Relaxed structures: amorphous SiO2/HfO2 with an oxide layer of 75% B and 25% Na

Each slab has the added oxide between SiO2 below and HfO2 above. Learned potentials melted, quenched and relaxed it. DFT then relaxed only its middle, for up to 12 steps.

A slab (B6Hf24Na2O106Si24), relaxed in r2SCAN:
162
Lattice="10.5 0 0 0 10.5 0 0 0 28" pbc="T T F"
O 3.771 7.743 5.023
O 9.585 5.311 5.126
O 9.465 2.635 5.249
O 9.933 0.17 5.301
O 1.26 6.575 5.3
O 5.697 9.625 5.303
O 1.648 9.165 5.401
O 7.476 1.032 5.664
Si 2.315 7.725 5.719
O 9.752 8.157 5.679
O 6.062 6.858 5.794
Si 5.131 8.196 5.81
Si 10.224 6.617 5.864
Si 9.016 1.282 6.017
O 4.958 1.707 6
Si 0.182 9.459 6.017
Si 6.038 0.501 6.126
Si 9.757 3.975 6.055
O 5.662 4.224 6.368
O 0.708 3.971 6.772
Si 4.71 3.021 6.938
O 3.136 3.356 6.966
Si 5.891 5.716 6.968
O 8.655 4.036 7.243
O 2.402 7.455 7.329
O 9.818 6.382 7.436
O 4.741 8.423 7.381
O 9.345 1.273 7.638
O 0.458 9.829 7.593
O 6.136 0.165 7.686
Si 1.774 3.389 7.837
O 4.539 5.926 7.86
O 7.151 5.95 7.957
Si 8.667 5.42 8.077
Si 3.788 7.325 8.136
O 1.317 1.88 8.268
Si 0.189 0.711 8.426
O 5.104 2.772 8.483
O 1.923 4.347 9.141
Si 6.258 10.317 9.29
O 9.017 5.298 9.604
O 3.484 7.561 9.67
O 7.51 9.351 9.717
Si 5.789 2.679 9.939
O 10.472 0.504 10.002
O 6.497 1.234 10.031
O 4.913 9.682 10.033
O 6.859 3.851 10.313
Si 1.469 4.33 10.71
Si 3.807 8.727 10.731
O 0.722 2.919 10.884
Si 9.468 6.024 10.952
O 9.226 7.638 10.99
O 4.688 2.815 11.086
O 0.518 5.591 11.067
Si 10.398 1.593 11.213
Si 8.023 8.765 11.177
O 2.519 9.356 11.431
O 8.912 2.036 11.566
O 2.714 4.348 11.747
O 6.772 7.872 11.716
Si 7.104 4.398 11.823
O 8.469 5.296 12.041
O 4.234 7.769 12.06
O 5.885 5.475 12.183
O 8.345 9.915 12.242
Si 3.675 3.143 12.283
O 2.862 1.751 12.404
Si 5.646 7.047 12.48
O 0.432 0.887 12.614
O 7.08 3.224 12.938
Hf 8.321 1.202 13.265
O 1.213 6.732 13.3
Hf 2.233 8.456 13.26
Si 1.822 1.146 13.455
O 4.359 3.466 13.707
B 0.222 7.27 14.049
O 5.653 7.254 14.08
O 0.319 8.688 14.147
Na 7.742 6.133 14.248
O 2.414 10.31 14.173
O 6.63 1.103 14.417
O 1.526 2.228 14.605
Hf 5.997 3.07 14.739
O 9.708 6.747 14.746
B 6.087 8.409 14.723
O 7.416 8.621 14.684
O 8.985 2.515 14.784
O 3.094 7.971 15.001
O 9.225 0.262 15.135
O 5.28 9.33 15.328
O 6.825 4.665 15.607
Hf 9.204 8.714 15.568
B 8.916 1.518 15.694
Na 0.407 4.684 15.674
B 1.749 2.019 15.958
B 2.994 6.984 16.016
O 1.791 6.434 16.29
Hf 3.282 9.785 16.279
Hf 6.413 0.217 16.43
O 2.83 1.312 16.402
O 5.529 2.183 16.453
B 7.424 5.208 16.73
O 4.157 6.724 16.688
O 0.851 2.596 16.765
O 7.751 6.527 16.782
O 8.176 1.561 16.859
O 9.954 8.245 17.254
O 7.613 9.336 17.276
O 2.14 8.84 17.425
O 4.746 0.004 17.52
O 7.716 4.396 17.797
O 4.373 4.1 18.088
Hf 0.995 7.059 18.128
Hf 4.403 2.122 18.226
O 0.72 4.981 18.159
Hf 4.485 5.999 18.496
Hf 8.038 7.712 18.461
Hf 7.939 2.679 18.618
Hf 0.96 3.151 18.695
O 6.254 1.719 19.043
O 2.604 1.967 19.062
O 9.77 2.098 19.064
O 2.748 6.661 19.12
O 6.261 6.825 19.052
O 9.668 6.843 19.172
O 0.964 2.971 20.749
O 4.47 2.97 20.743
O 7.968 2.972 20.746
O 0.969 8.222 20.759
O 4.471 8.223 20.759
O 7.972 8.225 20.76
O 0.968 0.445 20.946
O 4.468 0.443 20.945
O 0.97 5.696 20.947
O 4.47 5.697 20.942
O 7.969 5.699 20.948
O 7.968 0.444 20.953
Hf 2.719 1.561 21.229
Hf 6.218 1.559 21.231
Hf 9.718 1.562 21.235
Hf 2.72 6.813 21.24
Hf 6.219 6.814 21.239
Hf 9.72 6.815 21.241
Hf 0.968 4.225 22.333
Hf 4.468 4.223 22.328
Hf 7.967 4.223 22.331
Hf 0.968 9.478 22.342
Hf 4.468 9.478 22.343
Hf 7.969 9.476 22.346
O 2.72 2.932 22.698
O 6.217 2.93 22.7
O 9.715 2.932 22.706
O 2.719 8.184 22.713
O 6.22 8.182 22.715
O 9.721 8.184 22.716
O 2.718 0.128 22.764
O 6.215 0.125 22.767
O 9.72 0.127 22.767
O 2.72 5.372 22.761
O 6.216 5.371 22.76
O 9.718 5.372 22.761

A slab (B6Hf24Na2O106Si24), relaxed in r2SCAN:
162
Lattice="10.5 0 0 0 10.5 0 0 0 29" pbc="T T F"
O 0.125 0.099 5.447
O 0.422 7.996 5.505
O 2.744 9.601 5.654
O 8.546 9.056 5.751
O 8.246 1.367 5.872
Si 1.164 9.407 5.913
O 8.871 6.288 6.015
O 7.656 3.997 6.056
Si 9.131 0.048 6.154
Si 9.46 7.758 6.235
O 4.395 0.877 6.604
O 6.388 6.367 6.591
O 4.925 8.612 6.669
Si 7.702 5.45 6.79
Si 3.871 9.848 6.839
Si 7.792 2.586 6.862
O 3.899 6.18 7.312
O 3.931 3.467 7.415
Si 5.206 7.167 7.352
O 6.352 2.299 7.515
O 1.158 9.436 7.525
Si 4.771 2.083 7.647
O 9.299 10.493 7.784
O 9.624 7.905 7.87
O 8.867 2.793 8.073
Si 3.706 4.853 8.247
Si 10.282 9.322 8.331
O 7.91 5.144 8.396
O 3.472 9.816 8.427
O 2.251 5.004 8.946
O 5.641 7.363 8.917
O 4.45 1.598 9.161
Si 8.786 3.986 9.184
O 0.989 2.278 9.278
O 10.267 4.616 9.414
O 4.874 4.983 9.418
Si 3.717 0.268 9.733
Si 1.211 3.889 9.662
O 0.168 9.833 9.8
Si 5.741 6.224 10.122
Si 0.732 0.88 10.191
O 2.3 0.528 10.517
O 8.152 3.466 10.547
O 7.263 6.053 10.689
Na 9.325 6.897 10.75
O 4.817 10.226 10.77
O 9.968 1.255 11.157
O 1.574 3.843 11.23
O 5.241 6.554 11.658
O 7.228 0.27 11.815
Si 5.634 0.003 12.145
Si 8.39 3.84 12.121
Si 8.724 0.913 12.195
O 9.807 4.64 12.238
Si 0.925 4.611 12.511
O 1.579 6.086 12.476
Si 6.704 6.251 12.503
O 8.062 7.264 12.702
B 1.404 7.413 12.749
O 8.4 2.375 12.841
O 7.194 4.655 12.8
O 2.49 8.242 12.778
O 0.107 7.871 12.854
O 5.099 1.335 12.986
O 5.125 9.239 13.057
O 9.36 10.363 13.204
O 3.046 0.209 13.482
B 3.831 1.321 13.587
Si 3.556 9.156 13.589
O 1.276 3.845 13.846
Si 9.278 7.481 13.77
O 6.041 6.49 14.028
O 3.416 2.409 14.276
B 9.008 10.038 14.507
O 9.605 6.174 14.628
Na 6.97 2.472 14.684
O 8.978 8.705 14.803
Si 2.026 2.937 14.971
O 3.488 8.712 15.127
O 8.713 0.511 15.375
B 6.071 6.365 15.367
O 0.98 1.852 15.491
O 8.767 3.288 15.842
O 7.07 5.787 16.118
O 5.025 6.846 16.136
O 2.506 3.905 16.19
Hf 9.082 5.221 16.287
Si 4.521 8.378 16.346
O 5.733 9.436 16.379
Hf 9.826 1.711 16.584
O 0.376 4.668 17
B 1.719 4.56 17.096
O 0.048 0.032 17.628
O 8.9 6.874 17.742
O 3.605 8.358 17.717
O 5.558 1.202 17.935
O 2.798 0.621 17.998
O 8.103 1.061 17.951
O 5.578 4.33 18.015
O 8.187 4.33 18.123
Hf 6.676 9.954 18.107
O 2.348 5.132 18.179
Hf 1.735 9.509 18.336
Hf 6.861 6.041 18.377
O 6.271 7.929 18.409
O 1.191 7.432 18.465
Hf 6.744 2.715 18.553
O 10.299 2.462 18.659
B 1.667 6.187 19.068
Hf 9.554 0.562 19.445
Hf 4.059 1.016 19.445
Hf 9.591 4.125 19.545
Hf 4.101 4.379 19.511
Hf 9.753 7.56 19.452
Hf 4.507 7.985 19.59
O 0.398 5.717 19.698
O 8.198 9.52 19.652
O 5.394 9.86 19.657
O 5.321 6.08 19.779
O 0.255 9.453 19.818
O 2.881 2.723 19.957
O 5.371 2.722 19.95
O 8.21 6.091 20.016
O 2.795 6.315 19.991
O 2.926 9.516 20.006
O 8.162 2.612 20.061
O 4.06 0.848 21.625
O 9.312 0.849 21.637
O 4.06 4.355 21.63
O 9.311 4.352 21.638
O 4.059 7.848 21.627
O 9.312 7.846 21.637
O 1.533 0.848 21.823
O 6.784 0.849 21.827
O 6.785 4.35 21.828
O 1.53 4.352 21.818
O 1.53 7.845 21.824
O 6.784 7.85 21.83
Hf 2.649 2.601 22.105
Hf 7.902 2.599 22.118
Hf 2.65 6.099 22.11
Hf 7.902 6.101 22.121
Hf 2.648 9.597 22.107
Hf 7.9 9.6 22.119
Hf 0.067 0.847 23.218
Hf 5.31 0.848 23.212
Hf 0.068 4.348 23.219
Hf 5.314 4.349 23.215
Hf 0.065 7.846 23.222
Hf 5.309 7.849 23.216
O 1.214 2.601 23.634
O 4.017 2.6 23.579
O 6.458 2.599 23.639
O 9.271 2.599 23.592
O 1.214 6.094 23.642
O 4.016 6.108 23.588
O 6.457 6.098 23.643
O 9.269 6.105 23.598
O 1.215 9.596 23.64
O 4.017 9.6 23.58
O 6.458 9.6 23.643
O 9.273 9.601 23.591

A slab (B6Hf24Na2O106Si24), relaxed in r2SCAN:
162
Lattice="10.5 0 0 0 10.5 0 0 0 28" pbc="T T F"
O 7.008 1.477 5.087
O 7.602 4.289 5.12
O 7.91 9.407 5.172
O 3.692 1.853 5.287
O 8.846 6.849 5.345
O 3.615 4.779 5.388
O 2.352 7.379 5.463
O 5.194 10.15 5.491
O 0.074 8.82 5.696
Si 6.789 10.482 5.731
O 2.514 9.981 5.789
Si 7.038 2.917 5.857
Si 9.007 8.393 5.898
Si 3.836 0.393 6.041
Si 3.943 3.288 6.042
Si 7.943 5.652 5.992
Si 2.973 6.073 6.21
Si 1.629 8.667 6.183
O 6.534 6.389 6.305
O 5.534 3.272 6.397
O 8.116 2.613 7.023
O 1.665 5.462 6.961
O 4.109 6.675 7.216
O 2.869 3.189 7.271
O 8.678 5.124 7.356
O 6.96 10.434 7.352
O 8.649 8.45 7.497
O 3.984 0.674 7.647
O 0.127 3.354 7.575
Si 5.672 6.67 7.636
Si 1.584 4.051 7.739
O 1.655 8.47 7.81
Si 9.042 3.619 7.871
O 6.181 8.06 8.332
Si 7.398 9.168 8.272
O 5.913 5.393 8.604
Si 3.902 0.352 9.211
O 1.599 4.619 9.29
Si 1.63 8.682 9.376
O 8.982 3.52 9.497
O 0.182 9.245 9.737
O 8.059 9.624 9.662
O 2.74 9.819 9.676
O 3.673 1.819 9.845
O 5.292 10.248 9.835
O 9.702 1.175 10.014
O 1.831 7.234 10.079
Si 5.767 5.264 10.267
Si 1.129 5.784 10.338
Si 9.48 10.119 10.285
O 9.998 6.019 10.396
Si 9.596 2.618 10.726
O 5.374 3.722 10.666
O 7.286 5.6 10.719
O 4.724 6.346 10.973
Si 4.397 2.485 11.131
O 0.549 2.908 11.412
Si 8.695 5.998 11.368
Si 5.406 10.137 11.473
O 1.606 5.221 11.773
O 5.092 1.198 11.914
O 8.534 2.716 11.949
O 4.403 8.925 11.899
O 9.413 9.89 11.881
O 3.211 3.107 12.013
O 6.827 9.646 12.046
O 8.492 7.454 12.06
Si 1.704 3.678 12.29
Si 4.389 7.331 12.289
Si 8.225 8.985 12.488
O 8.949 4.976 12.611
B 8.498 3.682 12.934
O 2.951 7.165 13.053
O 5.624 7.084 13.32
O 1.688 3.629 13.894
O 4.961 4.88 13.869
B 5.715 5.98 14.148
B 2.185 6.762 14.139
O 8.37 9.061 14.1
O 8.089 3.46 14.181
Na 8.72 6.453 14.444
O 7.43 0.721 14.537
O 0.907 7.128 14.47
B 7.344 9.894 14.666
O 4.271 2.077 14.943
Hf 3.519 3.969 14.894
Na 0.142 9.261 15.029
O 2.706 5.943 15.137
O 6.574 6.042 15.205
O 6.38 9.238 15.334
Hf 7.703 2.284 15.753
B 3.824 1.218 15.86
O 2.525 1.137 16.322
O 9.472 1.776 16.332
Hf 0.939 6.092 16.467
O 9.374 6.407 16.545
O 2.397 3.738 16.603
O 4.626 0.429 16.684
O 4.753 4.386 16.672
O 0.045 4.213 16.889
Hf 0.919 2.336 17.023
O 7.476 3.9 17.076
Hf 6.214 5.696 17.135
O 0.561 8.126 17.097
O 0.406 0.076 17.201
O 5.249 7.637 17.172
Hf 6.152 9.607 17.234
O 7.26 0.938 17.382
B 0.892 9.334 17.846
O 2.433 6.148 17.891
O 7.983 9.114 17.933
Hf 9.091 0.527 18.183
Hf 9.218 7.517 18.233
Hf 3.552 4.062 18.292
Hf 9.046 4.407 18.252
O 2.291 9.34 18.265
Hf 3.424 0.731 18.412
Hf 3.679 7.617 18.416
O 7.703 6.07 18.482
O 2.09 2.283 18.669
O 4.666 2.38 18.776
O 9.886 2.387 18.756
O 4.813 5.775 18.852
O 10.332 5.9 18.899
O 10.32 9.303 18.934
O 4.821 9.524 18.858
O 3.704 0.635 20.487
O 8.954 0.618 20.486
O 3.704 4.129 20.48
O 8.954 4.118 20.481
O 3.704 7.637 20.483
O 8.954 7.621 20.484
O 0.983 0.628 20.682
O 6.233 0.626 20.679
O 0.983 4.125 20.682
O 6.233 4.126 20.676
O 0.981 7.63 20.683
O 6.233 7.629 20.678
Hf 5.118 2.376 20.965
Hf 10.369 2.375 20.968
Hf 5.121 5.877 20.962
Hf 10.371 5.875 20.967
Hf 5.117 9.378 20.969
Hf 10.367 9.377 20.971
Hf 2.454 0.63 22.073
Hf 7.703 0.621 22.07
Hf 2.459 4.128 22.068
Hf 7.706 4.12 22.066
Hf 2.456 7.631 22.07
Hf 7.704 7.621 22.069
O 3.751 2.384 22.442
O 8.998 2.369 22.439
O 3.754 5.881 22.434
O 9.003 5.865 22.439
O 3.749 9.382 22.444
O 8.998 9.366 22.444
O 1.308 2.38 22.498
O 6.557 2.374 22.493
O 1.313 5.88 22.493
O 6.561 5.874 22.49
O 1.306 9.383 22.499
O 6.556 9.374 22.497

A slab (B6Hf24Na2O106Si24), relaxed in r2SCAN:
162
Lattice="10.5 0 0 0 10.5 0 0 0 29" pbc="T T F"
O 0.666 5.363 5.398
O 9.705 2.914 5.48
O 4.953 0.424 5.838
O 2.442 7.147 5.767
O 10.183 0.298 5.907
O 7.594 1.298 5.918
O 0.193 8.203 6.004
O 2.316 9.972 6.004
Si 10.303 4.247 6.213
O 4.221 5.457 6.246
Si 0.956 6.766 6.221
Si 9.18 1.547 6.256
O 5.508 2.968 6.373
Si 6.073 1.426 6.52
O 6.653 5.391 6.511
O 4.506 8.368 6.466
Si 0.749 9.684 6.47
Si 3.874 9.891 6.541
O 9.153 5.271 6.672
Si 3.725 6.947 6.703
Si 5.353 4.503 6.89
O 0.578 3.699 7.534
Si 7.882 5.614 7.516
O 0.909 6.389 7.82
O 9.308 1.839 7.855
O 6.154 0.969 8.086
O 0.769 9.697 8.103
O 3.804 10.355 8.105
O 7.91 7.113 8.167
O 3.369 6.848 8.3
O 5.13 4.514 8.511
Si 10.492 2.656 8.63
O 7.689 4.542 8.738
O 1.204 1.643 9.008
Si 2.011 6.292 9.006
Si 4.909 0.551 9.055
Si 0.935 0.091 9.419
Si 6.331 4.738 9.58
O 4.436 2.009 9.683
O 2.278 4.854 9.696
Si 7.458 7.387 9.734
O 9.937 3.39 9.946
Na 4.73 8.016 10.041
O 6.911 8.802 9.957
O 6.207 6.273 10.062
O 1.462 7.227 10.217
O 10.053 0.052 10.255
O 2.09 10.057 10.423
O 4.924 10.22 10.476
O 6.318 3.637 10.736
O 8.607 6.726 10.742
Si 4.978 2.778 11.012
Si 2.443 4.394 11.261
Si 10.309 3.225 11.509
O 3.916 3.867 11.538
O 1.417 3.218 11.621
Si 9.819 0.347 11.83
Si 1.385 7.067 11.846
Si 2.093 9.843 12.042
Si 4.937 0.162 12.068
O 5.362 1.712 12.151
O 9.731 1.907 12.153
O 2.109 5.673 12.201
O 8.379 10.315 12.173
O 9.663 4.435 12.343
Si 8.823 6.946 12.311
O 2.3 8.272 12.411
O 10.407 7.203 12.485
O 3.409 0.054 12.631
O 0.649 10.296 12.616
O 7.781 7.993 12.893
O 5.908 9.765 12.968
Si 7.497 9.54 13.266
B 8.932 4.456 13.508
O 8.268 5.755 13.458
O 8.751 3.656 14.512
B 7.47 6.158 14.648
O 7.993 9.927 14.713
O 6.357 5.428 14.869
O 0.59 4.613 15.294
O 7.899 7.119 15.428
O 0.288 6.986 15.55
B 1.03 5.829 15.712
B 5.819 5.674 16.111
Na 3.178 8.122 16.24
O 9.592 1.579 16.347
O 6.276 0.845 16.399
Hf 9.749 3.54 16.351
O 4.775 6.47 16.427
Hf 8.151 0.283 16.502
O 2.169 5.938 16.482
Hf 9.306 7.162 16.87
O 8.877 5.209 17.095
O 6.226 5.152 17.342
O 8.67 9.005 17.402
B 5 5.949 17.843
O 4.159 2.251 17.932
O 0.669 3.834 17.951
O 4.185 9.538 17.978
Hf 5.328 0.687 18.08
O 8.041 3.059 18.141
O 1.17 9.745 18.235
O 4.003 5.037 18.313
Hf 1.971 5.441 18.378
O 0.308 6.805 18.376
O 7.499 0.324 18.614
O 5.326 6.952 18.77
O 8.137 6.976 18.838
Hf 7.82 4.991 18.873
B 1.878 0.032 19.096
O 1.908 1.351 19.255
Hf 7.813 8.857 19.366
Hf 4.385 3.332 19.52
O 2.553 7.114 19.506
Hf 0.819 8.289 19.572
Hf 4.246 8.343 19.567
Hf 0.555 2.776 19.68
O 5.727 1.737 19.846
Hf 7.778 2.049 19.799
O 9.638 1.491 20.012
O 2.386 4.074 20.032
O 6.173 4.334 20.006
O 9.376 4.297 20.092
O 9.569 9.241 20.124
O 5.953 9.376 20.094
O 2.491 9.679 20.099
O 0.739 3.06 21.74
O 4.242 3.058 21.735
O 7.74 3.062 21.734
O 0.748 8.311 21.721
O 4.242 8.309 21.732
O 7.741 8.311 21.725
O 0.745 0.341 21.918
O 4.246 0.337 21.931
O 7.743 0.339 21.926
O 0.747 5.586 21.924
O 4.244 5.585 21.925
O 7.745 5.589 21.923
Hf 2.495 4.47 22.218
Hf 5.995 4.472 22.214
Hf 9.493 4.474 22.219
Hf 2.494 9.723 22.21
Hf 5.995 9.723 22.216
Hf 9.494 9.726 22.204
Hf 0.743 1.805 23.32
Hf 4.245 1.808 23.32
Hf 7.744 1.81 23.318
Hf 0.747 7.062 23.308
Hf 4.246 7.056 23.315
Hf 7.746 7.061 23.311
O 2.491 0.66 23.739
O 5.997 0.66 23.746
O 9.496 0.662 23.736
O 2.494 3.102 23.694
O 5.992 3.103 23.689
O 9.488 3.106 23.696
O 2.497 5.912 23.74
O 5.995 5.91 23.738
O 9.496 5.917 23.738
O 2.489 8.354 23.685
O 5.998 8.351 23.688
O 9.496 8.357 23.675

A slab (B6Hf24Na2O106Si24), relaxed in r2SCAN:
162
Lattice="10.5 0 0 0 10.5 0 0 0 29" pbc="T T F"
O 9.567 7.525 5.299
O 6.724 8.22 5.278
O 1.742 6.793 5.755
O 4.538 7.1 5.799
Si 8.147 7.855 6.067
Si 5.357 8.448 6.216
Si 0.199 6.823 6.278
O 7.968 3.675 6.448
O 10.166 5.298 6.527
Si 3.17 6.574 6.527
O 4.016 9.436 6.559
O 6.979 1.038 6.74
O 5.403 3.307 6.728
O 3.407 5.007 6.779
O 8.493 9.266 6.849
O 7.877 6.436 6.912
Si 6.842 2.643 7.076
Si 8.683 5.002 7.133
O 6.141 8.973 7.574
Si 7.304 10.127 7.561
Si 4.506 4.257 7.695
O 0.11 7.643 7.68
O 3.148 7.397 7.932
Si 3.329 9.028 8.007
O 1.824 9.548 8.257
O 5.345 5.358 8.608
O 6.963 2.756 8.686
O 3.683 3.305 8.706
O 8.854 4.557 8.707
Si 0.592 8.653 8.844
O 7.638 0.006 9.088
O 9.391 1.949 9.333
O 4.172 9.455 9.323
O 10.077 9.801 9.327
Si 8.332 3.24 9.487
Si 8.994 0.402 9.799
Na 1.36 1.252 9.849
O 0.835 7.647 10.055
Si 5.241 5.793 10.184
O 4.355 7.097 10.283
Si 3.872 3.236 10.393
Si 4.262 8.62 10.74
O 0.806 5.031 10.762
O 2.35 3.018 10.912
O 4.373 4.661 10.909
O 6.662 5.957 10.897
O 8.142 3.807 10.987
O 9.17 6.399 11.028
Si 0.283 6.543 11.09
O 4.781 2.18 11.216
O 8.765 0.388 11.363
Si 8.022 5.369 11.542
O 2.87 8.862 11.492
O 5.526 8.882 11.681
O 0.761 10.408 11.69
Si 1.377 3.953 11.833
O 0.263 2.86 12.293
O 3.141 0.736 12.434
O 0.86 6.999 12.508
Si 2.164 9.958 12.453
Si 9.834 10.453 12.507
Si 4.546 1.512 12.746
O 5.81 0.517 12.992
O 1.985 4.748 13.092
O 9.323 9.081 13.137
O 8.049 5.366 13.152
Si 5.713 9.417 13.221
B 0.036 2.285 13.527
O 9.856 1.11 13.615
Si 1.313 6.092 13.792
O 7.075 8.843 13.853
O 1.678 9.479 13.857
O 4.415 2.342 14.096
B 8.402 8.807 14.118
O 4.492 9.022 14.178
O 10.394 5.695 14.469
Si 8.832 5.272 14.587
O 0.482 2.832 14.675
O 2.291 6.852 14.777
O 8.839 3.738 15.075
Hf 2.842 8.712 15.304
O 8.855 8.504 15.36
B 10.039 3.234 15.588
O 8.194 6.262 15.695
O 2.812 0.417 16.047
Hf 4.442 2.074 16.156
B 8.746 7.43 16.21
O 1.073 9.353 16.467
O 6.009 3.227 16.634
O 3.188 3.391 16.73
B 1.735 0.049 16.774
O 10.294 3.185 16.881
O 3.623 8.399 17.119
O 9.174 7.574 17.485
O 5.031 0.825 17.715
Na 6.453 9.422 17.925
O 1.23 0.568 17.953
O 1.45 5.518 18.208
O 5.041 5.57 18.168
O 8.752 10.345 18.151
Hf 6.551 4.049 18.308
Hf 10.379 9.251 18.28
Hf 3.277 4.408 18.393
O 8.511 4.906 18.367
B 3.289 8.458 18.419
Hf 10.446 4.041 18.624
O 1.95 8.414 18.855
O 7.127 2.368 19.197
O 1.869 3.203 19.259
O 4.724 3.24 19.265
O 6.945 7.698 19.305
O 4.242 8.396 19.384
Hf 5.145 1.297 19.617
Hf 8.498 6.56 19.607
Hf 8.497 1.025 19.729
O 10.003 2.431 19.674
O 10.143 7.828 19.75
Hf 1.448 1.358 19.808
Hf 1.396 6.709 19.834
Hf 5.252 6.736 19.803
O 3.28 0.562 20.183
O 3.26 5.711 20.191
O 10.395 10.46 20.203
O 6.721 0.084 20.265
O 6.783 5.316 20.262
O 10.323 5.355 20.271
O 1.533 1.324 21.905
O 5.045 1.326 21.903
O 8.538 1.331 21.903
O 1.541 6.574 21.898
O 5.036 6.576 21.9
O 8.537 6.579 21.897
O 1.539 4.045 22.094
O 5.038 4.047 22.09
O 8.538 4.052 22.098
O 1.536 9.297 22.095
O 5.037 9.298 22.099
O 8.537 9.302 22.094
Hf 3.288 5.163 22.381
Hf 6.787 5.165 22.38
Hf 10.289 5.163 22.38
Hf 3.287 10.411 22.386
Hf 6.787 10.417 22.387
Hf 10.287 10.417 22.387
Hf 1.537 2.578 23.488
Hf 5.038 2.579 23.485
Hf 8.537 2.579 23.489
Hf 1.536 7.824 23.484
Hf 5.036 7.826 23.486
Hf 8.536 7.829 23.482
O 3.289 1.282 23.855
O 6.791 1.284 23.863
O 10.285 1.283 23.863
O 3.288 3.724 23.911
O 6.785 3.727 23.909
O 10.289 3.726 23.912
O 3.288 6.53 23.856
O 6.786 6.533 23.855
O 10.289 6.533 23.852
O 3.284 8.973 23.914
O 6.787 8.975 23.912
O 10.285 8.974 23.911

A slab (B6Hf24Na2O106Si24), relaxed in r2SCAN:
162
Lattice="10.5 0 0 0 10.5 0 0 0 29" pbc="T T F"
O 8.241 4.316 5.475
O 5.349 4.508 5.608
O 0.232 5.026 5.595
O 10.277 2.437 5.997
O 2.716 5.594 6.008
O 0.695 7.567 6.065
Si 9.689 3.949 6.181
O 0.072 10.287 6.243
Si 6.854 4.629 6.29
O 8.18 1.117 6.437
Si 1.188 6.043 6.412
O 2.595 9.152 6.424
Si 3.985 4.705 6.534
O 5.634 1.477 6.657
Si 0.996 9.025 6.732
Si 9.772 1.103 6.795
O 3.477 3.138 6.772
O 6.851 6.189 6.8
O 5.046 8.304 7.236
Si 7.044 1.832 7.352
O 6.988 3.467 7.441
Si 4.295 1.884 7.469
Si 3.743 9.258 7.573
Si 5.669 6.847 7.739
O 3.729 0.395 7.787
O 9.613 4.097 7.808
O 4.532 5.652 7.784
O 0.929 5.877 8.023
O 0.747 9.041 8.342
O 9.845 1.242 8.447
O 7.288 1.22 8.848
Si 10.188 5.199 8.846
O 4.702 2.615 8.854
O 3.22 8.6 8.966
O 8.946 6.193 9.131
O 6.398 7.083 9.164
Si 8.735 1.234 9.581
Si 1.738 8.88 9.627
Si 7.683 6.646 9.979
Si 4.835 2.961 10.434
O 0.184 4.699 10.351
O 8.786 2.599 10.457
O 1.125 7.633 10.476
O 8.978 0.015 10.605
O 4.643 4.585 10.583
O 1.766 10.136 10.645
O 8.072 7.964 10.819
O 7.08 5.481 10.919
O 6.264 2.568 11.095
O 3.801 2.162 11.392
Si 5.573 5.516 11.535
Si 7.74 2.637 11.703
O 5.192 7.095 11.806
Si 0.69 4.532 11.915
O 1.649 3.26 12.054
Si 0.901 7.338 12.052
Si 9.236 0.192 12.21
O 1.54 5.876 12.339
O 3.529 9.677 12.347
Si 1.86 10.13 12.309
Si 8.465 7.905 12.368
O 0.28 0.296 12.548
O 9.836 7.086 12.485
O 7.943 3.926 12.602
O 8.224 1.392 12.662
Si 2.881 2.454 12.698
B 5.91 7.739 12.771
O 1.44 8.58 12.91
O 5.439 4.948 13.008
O 8.629 9.387 12.989
O 10.158 4.324 13.172
O 7.191 7.295 13.172
O 2.374 1.028 13.36
O 5.482 8.845 13.424
B 4.182 9.379 13.476
B 8.913 3.93 13.556
O 3.651 3.27 13.882
Si 5.001 4.115 14.295
O 6.185 3.049 14.538
O 3.699 9.529 14.743
O 8.592 3.516 14.816
Na 7.323 9.002 14.972
B 7.384 2.939 15.249
Na 2.479 7.529 15.417
O 4.803 5.132 15.528
Hf 2.337 0.258 15.633
O 1.021 9.374 15.696
O 1.664 2.271 15.879
O 7.321 2.245 16.376
O 6.191 7.657 16.427
B 2.384 3.233 16.519
O 3.671 3.088 17.022
O 1.723 4.32 17.081
O 3.863 0.177 17.159
O 9.358 0.38 17.289
Hf 5.462 5.942 17.263
O 9.503 3.877 17.445
O 1.229 7.254 17.426
O 3.943 7.418 17.395
O 1.339 0.409 17.55
O 6.439 0.221 17.605
Hf 5.361 9.049 17.631
Hf 0.019 2.038 17.683
Hf 5.653 2.117 17.672
O 9.201 7.404 17.67
Hf 0.227 9.088 17.704
O 6.204 4.077 17.836
Hf 0.101 5.62 17.914
B 7.93 7.418 18.268
O 7.262 6.192 18.377
O 7.271 8.614 18.596
Hf 8.114 0.229 18.903
Hf 8.012 3.965 18.904
Hf 2.816 0.411 18.962
O 1.636 2.301 18.99
Hf 2.905 3.889 18.952
Hf 2.715 7.278 18.962
O 7.016 2.108 19.146
O 4.235 5.553 19.13
O 1.782 9.084 19.089
O 4.231 2.082 19.332
O 9.46 2.052 19.35
O 1.628 5.524 19.28
O 4.326 9.166 19.368
O 9.652 9.433 19.389
O 9.479 5.38 19.465
O 3.077 0.354 21.034
O 8.327 0.356 21.036
O 3.079 3.86 21.035
O 8.329 3.853 21.036
O 3.078 7.355 21.035
O 8.328 7.357 21.035
O 0.355 0.353 21.232
O 5.608 0.356 21.232
O 0.359 3.854 21.231
O 5.607 3.855 21.233
O 0.357 7.351 21.232
O 5.607 7.356 21.23
Hf 4.495 2.104 21.516
Hf 9.744 2.105 21.518
Hf 4.493 5.606 21.518
Hf 9.743 5.602 21.519
Hf 4.493 9.106 21.517
Hf 9.742 9.102 21.517
Hf 1.83 0.353 22.619
Hf 7.081 0.355 22.623
Hf 1.831 3.854 22.622
Hf 7.081 3.854 22.622
Hf 1.831 7.352 22.622
Hf 7.079 7.355 22.621
O 0.686 2.104 23.045
O 3.127 2.106 22.987
O 5.935 2.104 23.047
O 8.378 2.108 22.993
O 0.684 5.603 23.048
O 3.127 5.608 22.994
O 5.934 5.606 23.046
O 8.375 5.605 22.99
O 0.686 9.103 23.042
O 3.128 9.104 22.992
O 5.936 9.107 23.044
O 8.379 9.105 22.994
